Relaxed surfaces of CaVO2 (R-3m)

Miller indices refer to the conventional cell with roughly a = 3.3 Å, c = 15.4 Å. A slab's termination, or an adsorbate's site, needn't be the most stable one. Unless it was free, the lattice is the bulk crystal's, which may come from another functional.

A (10-14) slab (12 Ca, 24 O and 12 V atoms), relaxed in r2SCAN:
48
Lattice="6.345 0 0 0 6.4062 0 0 0 26.4582" pbc="T T F"
O 5.005 1.572 7.534
Ca 3.271 3.188 7.525
O 5.005 4.775 7.534
Ca 3.271 6.391 7.525
O 1.61 1.568 7.683
V 0.129 3.147 7.722
O 1.61 4.771 7.683
V 0.129 6.35 7.722
O 0.305 0.035 9.794
Ca 4.926 1.608 9.845
V 1.786 1.654 9.845
O 0.305 3.238 9.794
Ca 4.926 4.811 9.845
V 1.786 4.857 9.845
O 3.252 0.029 9.883
O 3.252 3.232 9.883
O 1.948 1.576 12.022
O 1.948 4.779 12.022
Ca 0.251 3.196 12.104
V 3.423 3.161 12.096
Ca 0.251 6.399 12.104
V 3.423 6.364 12.096
O 4.902 1.578 12.19
O 4.902 4.781 12.19
O 3.591 0.024 14.268
O 3.591 3.227 14.268
O 0.201 0.026 14.436
Ca 1.898 1.609 14.354
V 5.07 1.643 14.362
O 0.201 3.229 14.436
Ca 1.898 4.812 14.354
V 5.07 4.846 14.362
O 5.242 1.573 16.576
V 0.363 3.151 16.613
Ca 3.567 3.197 16.613
O 5.242 4.776 16.576
V 0.363 6.354 16.613
Ca 3.567 6.4 16.613
O 1.843 1.566 16.664
O 1.843 4.769 16.664
V 2.02 1.657 18.736
V 2.02 4.86 18.736
O 0.539 0.034 18.775
O 0.539 3.237 18.775
O 3.489 0.03 18.924
Ca 5.222 1.617 18.933
O 3.489 3.233 18.924
Ca 5.222 4.82 18.933
